Relaxed structures: Pnma NaMgF3(010) on I41/a SrWO4(001)

1 cell of NaMgF3(010) on 1 of SrWO4(001), with [100] along [100]; the film is strained by +2.6% and −0.7% in the plane and −0.4% along its normal. The learned potential PET-MAD placed the film on the substrate, for up to three pairs of terminations. DFT then relaxed up to 6 Å on each side of the interface, with the rest of the substrate held and the rest of the film rigid, and the same atoms of each slab alone.

The interface (30 F, 10 Mg, 10 Na, 28 O, 7 Sr and 7 W atoms), relaxed in r2SCAN+rVV10:
92
Lattice="5.4062 0 0 0 5.4062 0 0 0 51.84" pbc="T T F"
O 4.549 1.18 6.645
O 0.85 4.234 6.643
W 5.401 0.002 7.644
Sr 2.697 2.704 7.595
O 1.288 0.875 8.563
O 4.111 4.533 8.561
O 4.134 1.89 9.55
O 1.267 3.517 9.551
Sr 2.701 0 10.524
W 5.404 2.703 10.512
O 0.777 1.449 11.511
O 4.627 3.958 11.511
O 3.48 1.431 12.511
O 1.926 3.975 12.511
Sr 0 0 13.499
W 2.703 2.703 13.499
O 1.431 1.926 14.488
O 3.975 3.48 14.488
O 3.975 0.777 15.472
O 1.431 4.629 15.472
W 2.703 0 16.46
Sr 0 2.703 16.46
O 1.926 1.272 17.448
O 3.48 4.134 17.448
O 4.629 1.272 18.432
O 0.777 4.134 18.432
W 0 0 19.421
Sr 2.703 2.703 19.421
O 1.272 0.777 20.409
O 4.134 4.629 20.409
O 4.156 1.924 21.419
O 1.246 3.486 21.389
W 0.014 2.697 22.413
Sr 2.718 5.405 22.371
O 0.789 1.404 23.381
O 4.568 3.913 23.411
O 1.823 3.927 24.179
O 3.474 1.326 24.441
W 2.609 2.694 25.218
Sr 0.036 5.335 25.413
O 1.288 2.064 26.219
O 3.742 3.579 26.247
F 4.712 0.446 27.667
F 1.921 5.281 27.723
Mg 0.937 1.559 28.225
Mg 3.577 4.259 28.211
F 5.139 3.1 28.614
F 2.445 2.702 28.697
F 0.713 1.003 30.083
Na 3.874 1.671 30.114
Na 1.142 4.186 30.056
F 3.438 4.851 30.07
F 2.481 2.692 31.598
F 5.184 3.173 31.588
Mg 0.895 1.576 31.977
Mg 3.593 4.291 31.973
F 4.702 0.481 32.359
F 2.003 5.389 32.358
Na 3.327 1.519 33.865
F 1.071 2.109 33.867
F 3.76 3.762 33.867
Na 0.628 4.348 33.867
F 4.707 0.484 35.367
F 2.002 5.379 35.376
Mg 0.903 1.58 35.746
Mg 3.605 4.283 35.748
F 2.502 2.678 36.125
F 5.206 3.185 36.12
F 0.735 1.053 37.627
Na 3.882 1.643 37.628
Na 1.173 4.219 37.626
F 3.45 4.808 37.627
F 2.501 2.68 39.129
F 5.204 3.185 39.134
Mg 0.901 1.581 39.508
Mg 3.604 4.285 39.507
F 4.707 0.484 39.887
F 2.003 5.381 39.879
Na 3.336 1.522 41.383
F 1.064 2.095 41.4
F 3.761 3.773 41.4
Na 0.632 4.342 41.381
F 4.693 0.498 42.923
F 1.988 5.368 42.923
Mg 0.908 1.597 43.302
Mg 3.61 4.271 43.303
F 2.524 2.655 43.657
F 5.226 3.211 43.657
Na 3.896 1.469 45.001
Na 1.193 4.4 45.004
F 0.72 1.153 45.188
F 3.425 4.716 45.187

The strained slab of Pnma NaMgF3(010) alone (30 F, 10 Mg and 10 Na atoms), relaxed in r2SCAN+rVV10:
50
Lattice="5.4062 0 0 0 5.4062 0 0 0 30.72" pbc="T T F"
F 2.101 0.053 6.671
F 4.804 0.409 6.67
Mg 0.923 1.509 7.09
Mg 3.626 4.359 7.09
F 2.398 2.799 7.31
F 5.1 3.069 7.311
Na 1.123 4.2 8.848
Na 3.827 1.668 8.851
F 0.761 1.06 8.963
F 3.466 4.807 8.963
F 2.502 2.683 10.432
F 5.205 3.183 10.437
Mg 0.904 1.582 10.848
Mg 3.606 4.284 10.848
F 4.725 0.472 11.236
F 2.021 5.393 11.235
Na 3.342 1.516 12.734
F 1.085 2.106 12.735
F 3.775 3.759 12.735
Na 0.642 4.345 12.735
F 4.722 0.481 14.236
F 2.017 5.376 14.244
Mg 0.917 1.577 14.615
Mg 3.62 4.28 14.616
F 2.516 2.676 14.993
F 5.221 3.182 14.988
F 0.75 1.05 16.496
Na 3.896 1.64 16.496
Na 1.188 4.216 16.495
F 3.465 4.805 16.495
F 2.516 2.677 17.998
F 5.219 3.182 18.003
Mg 0.916 1.578 18.376
Mg 3.619 4.282 18.375
F 2.017 5.378 18.748
F 4.722 0.481 18.755
Na 0.647 4.339 20.25
Na 3.35 1.519 20.252
F 1.079 2.092 20.268
F 3.776 3.77 20.268
F 4.707 0.495 21.791
F 2.002 5.365 21.791
Mg 0.923 1.594 22.17
Mg 3.624 4.268 22.171
F 2.538 2.652 22.525
F 5.241 3.208 22.525
Na 3.91 1.466 23.87
Na 1.207 4.397 23.873
F 0.735 1.15 24.056
F 3.44 4.713 24.056

The interface (30 F, 10 Mg, 10 Na, 28 O, 7 Sr and 7 W atoms), relaxed in r2SCAN+rVV10:
92
Lattice="5.4062 0 0 0 5.4062 0 0 0 51.84" pbc="T T F"
O 4.549 1.18 6.607
O 0.85 4.234 6.606
W 5.401 0.002 7.607
Sr 2.697 2.704 7.558
O 1.288 0.875 8.526
O 4.111 4.533 8.524
O 4.134 1.89 9.513
O 1.267 3.517 9.514
Sr 2.701 0 10.487
W 5.404 2.703 10.475
O 0.777 1.449 11.474
O 4.627 3.958 11.475
O 3.48 1.431 12.474
O 1.926 3.975 12.474
Sr 0 0 13.462
W 2.703 2.703 13.462
O 1.431 1.926 14.451
O 3.975 3.48 14.451
O 3.975 0.777 15.435
O 1.431 4.629 15.435
W 2.703 0 16.423
Sr 0 2.703 16.423
O 1.926 1.272 17.412
O 3.48 4.134 17.412
O 4.629 1.272 18.395
O 0.777 4.134 18.395
W 0 0 19.384
Sr 2.703 2.703 19.384
O 1.272 0.777 20.372
O 4.134 4.629 20.372
O 4.17 1.923 21.36
O 1.255 3.483 21.384
Sr 2.7 0.005 22.33
W 5.403 2.711 22.383
O 4.622 4.009 23.341
O 0.862 1.496 23.379
O 3.619 1.472 24.152
O 1.915 4.069 24.387
W 2.8 2.709 25.167
Sr 0.025 0.067 25.366
O 4.104 3.385 26.147
O 1.7 1.784 26.202
F 4.642 0.442 27.788
F 1.751 4.199 27.863
Na 2.388 0.866 28.102
Na 5.054 3.568 28.12
F 0.945 2.007 29.421
F 3.62 2.479 29.392
Mg 4.774 0.895 29.719
Mg 2.044 3.622 29.709
F 3.163 5.212 30.09
F 0.434 4.7 30.157
Na 1.794 0.871 31.631
F 4.901 1.419 31.632
F 2.211 3.12 31.631
Na 4.482 3.66 31.664
F 3.144 5.228 33.147
F 0.439 4.717 33.155
Mg 4.746 0.918 33.526
Mg 2.042 3.621 33.527
F 0.938 2.016 33.905
F 3.643 2.523 33.9
F 4.578 0.391 35.407
Na 2.318 0.981 35.407
Na 5.016 3.557 35.406
F 1.887 4.146 35.407
F 0.938 2.018 36.909
F 3.641 2.523 36.914
Mg 4.744 0.919 37.288
Mg 2.041 3.623 37.286
F 0.44 4.719 37.659
F 3.144 5.228 37.666
Na 1.764 0.857 39.166
F 4.914 1.447 39.167
F 2.197 3.1 39.168
Na 4.471 3.686 39.167
F 0.444 4.733 40.672
F 3.148 5.22 40.667
Mg 4.734 0.924 41.052
Mg 2.03 3.624 41.052
F 0.922 2.027 41.465
F 3.627 2.522 41.46
F 4.591 0.403 42.939
F 1.892 4.147 42.938
Na 2.259 1.012 43.042
Na 4.965 3.542 43.036
F 0.825 2.143 44.601
F 3.53 2.411 44.604
Mg 4.758 0.851 44.807
Mg 2.056 3.701 44.808
F 0.536 4.807 45.235
F 3.24 5.15 45.237

The strained slab of Pnma NaMgF3(010) alone (30 F, 10 Mg and 10 Na atoms), relaxed in r2SCAN+rVV10:
50
Lattice="5.4062 0 0 0 5.4062 0 0 0 30.72" pbc="T T F"
F 4.559 0.493 6.663
F 1.857 4.051 6.663
Na 2.329 0.801 6.839
Na 5.035 3.741 6.838
F 0.981 1.979 8.212
F 3.685 2.566 8.216
Mg 4.754 0.934 8.546
Mg 2.051 3.611 8.546
F 0.428 4.704 8.923
F 3.13 5.248 8.923
Na 1.782 0.866 10.463
F 4.912 1.428 10.453
F 2.204 3.115 10.453
Na 4.484 3.676 10.462
F 0.44 4.718 11.977
F 3.146 5.229 11.969
Mg 4.747 0.919 12.347
Mg 2.044 3.622 12.348
F 0.94 2.017 12.726
F 3.644 2.524 12.721
F 4.58 0.392 14.228
Na 2.32 0.982 14.229
Na 5.018 3.558 14.227
F 1.889 4.147 14.228
F 0.939 2.018 15.73
F 3.643 2.524 15.735
Mg 4.746 0.919 16.109
Mg 2.043 3.624 16.108
F 0.441 4.72 16.48
F 3.146 5.229 16.488
Na 1.766 0.858 17.988
F 4.915 1.448 17.989
F 2.199 3.101 17.989
Na 4.472 3.687 17.989
F 0.445 4.734 19.493
F 3.15 5.221 19.488
Mg 4.735 0.925 19.873
Mg 2.032 3.625 19.873
F 0.923 2.028 20.287
F 3.628 2.522 20.281
F 4.592 0.404 21.76
F 1.894 4.148 21.759
Na 2.261 1.012 21.863
Na 4.967 3.543 21.857
F 0.827 2.144 23.422
F 3.532 2.412 23.425
Mg 4.759 0.852 23.628
Mg 2.058 3.702 23.629
F 0.537 4.808 24.056
F 3.241 5.151 24.058
